Relaxed surfaces of Ca2RuTcO6 (P21/c)

Miller indices refer to the conventional cell with roughly a = 7.7 Å, b = 5.4 Å, c = 5.6 Å, beta = 90.0°. A slab's termination, or an adsorbate's site, needn't be the most stable one. Unless it was free, the lattice is the bulk crystal's, which may come from another functional.

A (100) slab (8 Ca, 24 O, 4 Ru and 4 Tc atoms, net moment 0.4 μB), relaxed in r2SCAN with the first 14 atoms held:
40
Lattice="5.3583 0 0 0 5.5681 0 0 0 28.8371" pbc="T T F"
Ru 2.674 0.044 11.737
Ru 5.353 2.829 11.722
O 3.739 1.704 12.092
O 4.297 4.486 12.088
Ca 5.269 0.38 13.614
O 0.535 2.669 13.649
Ca 2.765 3.158 13.616
O 2.159 5.474 13.648
O 3.758 1.708 15.188
O 4.281 4.49 15.193
Tc 2.673 0.065 15.563
Tc 5.353 2.852 15.575
O 1.078 1.209 15.949
O 1.602 3.995 15.944
O 3.887 1.498 7.602
O 4.145 4.282 7.604
Tc 5.278 2.744 7.978
Tc 2.75 5.528 7.97
O 1.203 1.253 8.222
O 1.469 4.037 8.214
O 3.251 0.24 9.808
Ca 2.555 2.528 9.77
O 4.781 3.036 9.809
Ca 0.117 5.314 9.768
O 1.082 1.178 11.318
O 1.593 3.961 11.335
O 3.205 0.242 17.497
Ca 2.596 2.529 17.509
O 4.874 2.996 17.497
Ca 0.088 5.32 17.507
O 1.028 1.178 19.07
O 1.653 3.968 19.075
Ru 2.684 0.094 19.444
Ru 5.342 2.88 19.43
O 3.709 1.775 19.784
O 4.316 4.559 19.788
Ca 0.067 0.451 21.092
Ca 2.607 3.233 21.095
O 0.405 2.729 21.324
O 2.271 5.513 21.34

A (011) slab (24 Ca, 72 O, 12 Ru and 12 Tc atoms), relaxed in r2SCAN with the first 40 atoms held:
120
Lattice="7.7276 0 0 0.0639 15.357 0 0 0 25.4661" pbc="T T F"
Ca 4.013 5.823 11.371
Ca 4.045 13.502 11.371
Ca 0.032 5.822 11.502
Ca 0.064 13.501 11.502
O 2.616 0.394 11.643
O 2.606 3.49 11.647
O 2.648 8.072 11.643
O 2.638 11.168 11.647
O 5.748 4.246 11.677
O 5.74 7.351 11.679
O 5.78 11.924 11.677
O 5.772 15.03 11.679
Ca 0.601 1.916 11.821
Ca 0.633 9.595 11.821
Ca 4.338 1.918 11.944
Ca 4.37 9.597 11.944
O 6.428 1.955 13.113
O 6.459 9.634 13.113
O 0.388 4.257 13.228
O 0.404 7.353 13.205
O 0.42 11.935 13.228
O 0.436 15.031 13.205
O 2.795 5.798 13.32
O 2.826 13.476 13.32
Ru 2.307 0.031 13.588
Ru 6.17 0.046 13.587
Tc 2.324 3.884 13.588
Tc 6.185 3.872 13.586
Ru 2.339 7.71 13.588
Ru 6.202 7.725 13.587
Tc 2.356 11.562 13.588
Tc 6.217 11.551 13.586
O 1.817 1.959 13.858
O 1.849 9.637 13.858
O 4.233 0.398 13.974
O 4.247 3.504 13.953
O 4.265 8.077 13.974
O 4.279 11.182 13.953
O 5.943 5.8 14.095
O 5.975 13.478 14.095
O 1.817 7.385 7.743
O 1.849 15.063 7.743
O 6.284 0.294 7.795
O 6.283 3.468 7.776
O 1.816 4.26 7.77
Ca 0.155 5.837 7.795
Ca 3.513 5.813 7.811
O 6.316 7.972 7.795
O 6.315 11.146 7.776
O 1.848 11.939 7.77
Ca 0.187 13.516 7.795
Ca 3.545 13.491 7.812
Ca 0.288 1.882 8.106
Ca 4.476 1.877 8.06
Ca 0.32 9.561 8.106
Ca 4.508 9.556 8.06
O 2.444 1.941 9.146
O 2.476 9.62 9.146
O 4.111 4.235 9.326
O 4.124 7.345 9.309
O 4.143 11.914 9.326
O 4.156 15.023 9.309
O 6.531 5.768 9.509
O 6.562 13.446 9.509
Ru 6.037 0.012 9.722
Ru 2.163 0.059 9.692
Tc 2.173 3.838 9.676
Tc 6.052 3.855 9.686
Ru 2.195 7.737 9.692
Ru 6.069 7.69 9.722
Tc 2.205 11.516 9.676
Tc 6.084 11.533 9.686
O 5.539 1.941 10.002
O 0.249 3.45 10.041
O 5.571 9.619 10.002
O 0.281 11.128 10.041
O 0.239 0.404 10.069
O 0.271 8.082 10.069
O 1.913 5.791 10.15
O 1.945 13.47 10.15
Ca 0.241 5.838 15.3
Ca 0.273 13.517 15.3
O 6.663 0.445 15.476
O 6.669 3.524 15.507
O 2 4.283 15.531
Ca 4.083 5.851 15.451
O 1.99 7.286 15.51
O 6.695 8.123 15.476
O 6.701 11.202 15.507
O 2.032 11.962 15.531
Ca 4.115 13.53 15.451
O 2.022 14.964 15.51
Ca 4.502 1.926 15.791
Ca 4.534 9.605 15.791
Ca 0.628 1.933 15.864
Ca 0.66 9.611 15.864
O 4.376 7.559 17.007
O 4.407 15.237 17.007
O 2.589 1.993 17.134
O 4.374 4.06 17.091
O 2.621 9.672 17.134
O 4.406 11.738 17.091
Tc 6.348 3.884 17.346
O 6.512 5.807 17.268
Tc 6.38 11.562 17.346
O 6.543 13.486 17.268
Ru 2.389 0.011 17.383
Ru 6.345 0.037 17.352
Tc 2.401 3.966 17.366
Ru 2.421 7.69 17.383
Ru 6.377 7.716 17.351
Tc 2.433 11.645 17.366
O 0.525 0.279 17.735
O 6.049 1.978 17.673
O 0.51 3.705 17.7
O 0.556 7.958 17.735
O 6.081 9.656 17.673
O 0.542 11.383 17.7
O 2.366 5.795 17.845
O 2.398 13.473 17.845

A (21-1) slab (32 Ca, 96 O, 16 Ru and 16 Tc atoms), relaxed in r2SCAN:
160
Lattice="7.7276 0 0 0.6573 21.823 0 0 0 26.2678" pbc="T T F"
O 6.28 8.038 7.641
O 6.609 18.949 7.641
O 2.035 8.455 7.994
O 2.364 19.366 7.994
O 6.21 5.148 8.104
O 5.882 10.79 8.069
O 6.539 16.06 8.104
O 6.21 21.701 8.069
Ca 4.267 9.204 8.399
Ca 4.595 20.116 8.399
O 4.091 6.795 8.606
O 4.419 17.706 8.606
Ca 7.81 9.411 8.784
Ca 8.139 20.323 8.784
Tc 6.06 6.779 8.891
Tc 6.388 17.69 8.891
Tc 2.249 6.989 9.103
Tc 2.578 17.901 9.103
O 0.141 0.783 9.192
Ru 5.841 1.259 9.195
O 3.873 1.878 9.225
O 0.47 11.695 9.192
Ru 6.17 12.171 9.195
O 4.202 12.789 9.225
Ru 2.037 1.241 9.33
Ca 4.343 4.205 9.293
Ru 2.366 12.153 9.33
Ca 4.672 15.116 9.293
Ca 0.204 4.375 9.431
O 0.265 6.82 9.442
Ca 0.533 15.287 9.431
O 0.593 17.731 9.442
O 2.352 5.118 9.926
O 2.68 16.029 9.926
O 2.903 10.372 9.963
O 3.232 21.283 9.962
O 6.262 2.999 10.139
O 6.591 13.91 10.139
O 5.754 8.466 10.188
O 6.082 19.378 10.188
O 1.51 2.731 10.493
O 1.839 13.643 10.493
O 5.602 5.682 10.648
O 5.931 16.594 10.648
O 2.556 7.723 10.822
O 2.885 18.635 10.822
O 5.656 0.421 10.941
O 5.984 11.332 10.941
O 0.409 9.525 11.214
O 0.737 20.437 11.214
Ca 7.728 1.276 11.609
Ca 8.057 12.188 11.609
Ca 3.733 1.318 11.694
O 4.058 3.619 11.714
Ru 2.146 4.193 11.705
Tc 2.368 9.537 11.676
Ca 4.062 12.23 11.694
O 4.387 14.53 11.714
Ru 2.475 15.105 11.705
Tc 2.697 20.448 11.676
Ru 6.006 4.15 11.823
O 0.208 4.696 11.821
Tc 6.212 9.532 11.759
Ru 6.335 15.061 11.823
O 0.537 15.607 11.821
Tc 6.54 20.443 11.759
Ca 0.55 6.968 11.906
Ca 0.879 17.88 11.906
Ca 4.415 7.015 12.035
Ca 4.744 17.926 12.035
O 4.268 9.531 12.261
O 4.597 20.442 12.261
O 1.766 0.329 12.747
O 2.095 11.24 12.747
O 2.649 5.722 12.864
O 6.444 7.931 12.879
O 2.978 16.633 12.864
O 6.772 18.842 12.879
O 6.437 2.577 12.957
O 6.766 13.489 12.957
O 1.866 8.415 13.3
O 2.195 19.327 13.3
O 1.861 3.09 13.404
O 5.661 5.277 13.429
O 2.19 14.001 13.404
O 5.989 16.189 13.429
O 6.575 10.647 13.492
O 6.903 21.559 13.492
O 4.057 1.446 13.961
O 4.385 12.357 13.961
Ca 3.901 3.969 14.252
Ca 4.23 14.881 14.252
Ca 7.773 4.044 14.377
O 0.39 6.306 14.447
Ca 8.102 14.955 14.377
O 0.718 17.218 14.447
Tc 2.118 1.44 14.466
Tc 5.977 1.432 14.513
Ru 2.329 6.843 14.454
Ca 4.558 9.691 14.531
Tc 6.306 12.343 14.513
Tc 2.447 12.352 14.467
Ru 2.658 17.754 14.454
Ca 4.886 20.603 14.531
Ru 6.183 6.854 14.562
O 4.251 7.385 14.561
Ca 0.634 9.715 14.63
Ru 6.511 17.765 14.562
O 4.58 18.296 14.561
Ca 0.963 20.626 14.63
O 0.182 1.416 15.027
O 0.511 12.327 15.027
O 5.765 3.199 15.447
O 2.678 10.569 15.353
O 6.094 14.111 15.447
O 3.006 21.481 15.353
O 2.667 5.284 15.648
O 2.996 16.196 15.648
O 6.796 8.266 15.82
O 7.125 19.177 15.82
O 2.582 2.506 16.062
O 2.038 7.988 16.123
O 2.911 13.418 16.062
O 2.367 18.9 16.123
O 5.344 0.476 16.181
O 5.673 11.387 16.181
O 5.97 5.87 16.329
O 6.298 16.782 16.329
O 0.348 4.138 16.829
Ca 0.407 6.558 16.833
O 0.677 15.05 16.829
Ca 0.736 17.469 16.833
Ru 6.315 9.741 16.885
Ru 6.644 20.652 16.885
Ca 3.98 6.779 16.973
O 4.441 9.107 17.033
Ca 4.309 17.691 16.973
O 4.77 20.018 17.033
Ru 2.494 9.729 17.071
O 0.468 10.18 17.113
Ru 2.823 20.64 17.071
O 0.797 21.092 17.113
Tc 6.089 3.952 17.151
Tc 6.418 14.864 17.151
Tc 2.294 4.196 17.364
Tc 2.622 15.107 17.364
Ca 0.556 1.573 17.475
Ca 0.885 12.485 17.475
O 4.241 4.171 17.658
O 4.57 15.083 17.658
Ca 4.061 1.748 17.813
Ca 4.389 12.66 17.813
O 2.462 0.17 18.233
O 6.273 2.408 18.198
O 2.12 5.816 18.175
O 2.79 11.082 18.233
O 6.602 13.319 18.198
O 2.449 16.728 18.175
O 2.065 2.943 18.613
O 2.393 13.855 18.613

A (001) slab (16 Ca, 48 O, 8 Ru and 8 Tc atoms), relaxed in r2SCAN:
80
Lattice="5.3583 0 0 0 15.3572 0 0 0 25.652" pbc="T T F"
O 3.616 4.02 7.732
O 3.687 7.538 7.652
O 3.616 11.699 7.732
O 3.687 15.217 7.653
Ca 2.751 1.932 8.423
O 0.383 5.735 8.438
Ca 2.751 9.61 8.423
O 0.383 13.413 8.438
O 5.049 1.95 8.679
Tc 5.177 3.92 8.728
Ru 5.205 7.64 8.668
O 5.05 9.628 8.679
Tc 5.177 11.598 8.728
Ru 5.205 15.319 8.668
Ca 2.633 5.807 8.841
Ca 2.633 13.486 8.84
O 1.62 0.298 9.691
O 1.62 7.976 9.691
O 1.639 3.505 9.769
O 1.639 11.183 9.769
O 4.402 4.14 10.445
O 4.353 7.236 10.379
O 4.401 11.819 10.446
O 4.353 14.915 10.379
Ca 0.151 1.855 11.072
Ca 0.151 9.534 11.072
O 2.191 5.735 11.253
O 2.191 13.414 11.253
Tc 2.661 3.83 11.42
Ru 2.683 7.629 11.393
Tc 2.661 11.509 11.42
Ru 2.683 15.307 11.393
O 3.219 1.877 11.489
O 3.219 9.556 11.489
Ca 5.314 5.781 11.856
Ca 5.314 13.459 11.857
O 1.044 0.3 12.53
O 1.044 7.979 12.53
O 1.082 3.441 12.553
O 1.082 11.119 12.553
O 3.761 4.158 13.099
O 3.723 7.298 13.122
O 3.761 11.836 13.099
O 3.723 14.977 13.122
Ca 2.635 1.818 13.795
Ca 2.635 9.496 13.796
Tc 5.341 3.768 14.232
O 0.539 5.721 14.163
Tc 5.341 11.446 14.232
O 0.539 13.4 14.163
Ru 0.004 7.648 14.259
Ru 0.004 15.327 14.259
O 4.87 1.863 14.399
O 4.87 9.542 14.399
Ca 2.83 5.743 14.58
Ca 2.83 13.422 14.58
O 1.722 3.458 15.206
O 1.722 11.136 15.207
O 1.674 0.362 15.273
O 1.674 8.04 15.273
O 4.318 4.093 15.883
O 4.318 11.772 15.883
O 4.299 7.3 15.961
O 4.299 14.979 15.961
Ca 5.312 1.791 16.812
Ca 5.312 9.469 16.812
Tc 2.498 3.678 16.924
Tc 2.498 11.357 16.924
O 2.371 5.648 16.973
Ru 2.525 7.636 16.984
O 2.37 13.327 16.973
Ru 2.525 15.315 16.984
O 3.063 1.864 17.214
Ca 0.072 5.667 17.229
O 3.063 9.542 17.214
Ca 0.072 13.345 17.229
O 0.937 3.578 17.92
O 0.937 11.257 17.92
O 1.008 0.06 17.999
O 1.008 7.738 18

A (211) slab (32 Ca, 96 O, 16 Ru and 16 Tc atoms), relaxed in r2SCAN:
160
Lattice="7.7276 0 0 -0.5296 21.7359 0 0 0 25.5523" pbc="T T F"
O 1.37 10.662 7.607
O 1.105 21.531 7.607
O 5.607 3.04 7.714
O 1.72 5.068 7.735
O 5.942 8.396 7.721
O 5.342 13.908 7.714
O 1.455 15.936 7.735
O 5.677 19.264 7.721
O 3.857 6.72 8.13
O 3.592 17.588 8.13
Ca 3.803 4.234 8.44
Ca 3.538 15.102 8.44
O 3.971 0.874 8.631
Ca 7.513 4.159 8.568
O 3.707 11.742 8.631
Ca 7.248 15.027 8.568
Tc 1.994 1.155 8.716
Tc 5.852 1.497 8.739
O 0.122 1.828 8.741
Ru 1.978 6.611 8.706
Ru 5.753 6.812 8.673
Tc 1.729 12.023 8.716
Tc 5.587 12.365 8.739
O -0.143 12.696 8.74
Ru 1.714 17.479 8.705
Ru 5.488 17.68 8.673
Ca 0.006 9.249 8.829
Ca 4.076 9.37 8.763
Ca -0.259 20.117 8.829
Ca 3.811 20.238 8.763
O -0.049 6.7 9.108
O -0.313 17.568 9.108
O 2.126 8.433 9.639
O 1.861 19.301 9.639
O 2.473 2.885 9.795
O 5.473 5.122 9.756
O 6.045 10.572 9.758
O 2.208 13.753 9.795
O 5.208 15.99 9.756
O 5.78 21.439 9.758
O 5.205 8 10.333
O 4.941 18.868 10.333
O 1.775 0.282 10.405
O 2.365 5.709 10.379
O 1.51 11.15 10.405
O 2.1 16.577 10.379
O 5.645 2.253 10.488
O 5.38 13.121 10.488
O 0.084 4.042 10.861
O -0.181 14.91 10.861
Ca 0 1.545 11.27
Ca -0.265 12.413 11.27
Ca 3.699 1.477 11.364
Ru 2.041 4.021 11.356
Ru 5.908 4.046 11.403
O -0.032 8.954 11.359
Tc 1.917 9.434 11.388
Tc 5.773 9.514 11.425
O 3.831 10.021 11.431
Ca 3.434 12.345 11.364
Ru 1.776 14.889 11.356
Ru 5.643 14.914 11.403
O -0.297 19.822 11.359
Tc 1.652 20.302 11.388
Tc 5.509 20.382 11.425
O 3.566 20.889 11.431
Ca 0.317 6.616 11.471
Ca 0.052 17.484 11.471
Ca 4.1 6.529 11.641
Ca 3.835 17.397 11.641
O 3.99 4.01 11.908
O 3.725 14.878 11.908
O 6.167 5.767 12.434
O 5.902 16.635 12.434
O 1.727 2.402 12.515
O 2.33 7.847 12.487
O 1.462 13.27 12.515
O 2.065 18.715 12.487
O 6.496 0.163 12.63
O 6.232 11.031 12.63
O 1.542 5.213 12.941
O 1.277 16.081 12.941
O 6.356 2.96 13.049
O 6.091 13.828 13.049
O 5.516 8.382 13.1
O 1.643 10.449 13.12
O 5.251 19.25 13.1
O 1.378 21.317 13.12
O 4.103 1.318 13.627
O 3.838 12.186 13.627
Ca 3.737 9.71 13.887
Ca 3.473 20.578 13.887
O 3.998 6.201 14.128
Ca -0.224 9.586 14.089
O 3.733 17.069 14.128
Ca -0.489 20.454 14.089
Ru 2.186 1.309 14.152
Ru 6.062 1.327 14.164
Ca 4.383 3.866 14.199
Tc 2.062 6.706 14.157
Tc 5.92 6.765 14.163
O 0.141 7.265 14.232
Ru 1.921 12.177 14.152
Ru 5.797 12.195 14.164
Ca 4.118 14.734 14.199
Tc 1.797 17.574 14.157
Tc 5.655 17.633 14.163
O -0.124 18.132 14.232
Ca 0.361 3.821 14.282
Ca 0.096 14.689 14.282
O 0.266 1.316 14.692
O 0.002 12.184 14.692
O 2.432 3.069 15.073
O 2.168 13.937 15.073
O 6.3 5.04 15.151
O 5.463 10.489 15.174
O 6.035 15.908 15.151
O 5.198 21.356 15.174
O 2.719 8.244 15.28
O 2.454 19.112 15.28
O 5.581 2.409 15.73
O 5.316 13.277 15.73
O 2.601 0.194 15.779
O 1.791 5.63 15.81
O 2.336 11.062 15.779
O 1.527 16.498 15.81
O 5.719 7.73 15.941
O 5.454 18.598 15.941
O 0.138 9.476 16.425
O -0.127 20.344 16.425
Tc 2.227 3.815 16.817
Ca 0.079 6.93 16.757
Ru 2.112 9.288 16.773
Ru 5.854 9.584 16.822
Tc 1.963 14.683 16.817
Ca -0.186 17.798 16.757
Ru 1.848 20.156 16.773
Ru 5.59 20.452 16.822
O 0.23 3.543 16.861
Tc 6.091 4.202 16.864
O 4.092 4.426 16.942
Ca 3.838 6.783 16.866
O -0.035 14.41 16.861
Tc 5.826 15.07 16.864
O 3.827 15.294 16.942
Ca 3.573 17.651 16.866
Ca 0.544 1.174 16.964
Ca 0.279 12.042 16.964
Ca 4.285 1.083 17.093
Ca 4.02 11.951 17.093
O 4.003 9.451 17.384
O 3.738 20.319 17.384
O 6.365 0.249 17.828
O 2.459 2.255 17.829
O 6.101 11.117 17.828
O 2.194 13.123 17.829
O 1.906 7.813 17.852
O 1.642 18.681 17.852
O 6.332 5.633 17.952
O 6.067 16.5 17.953
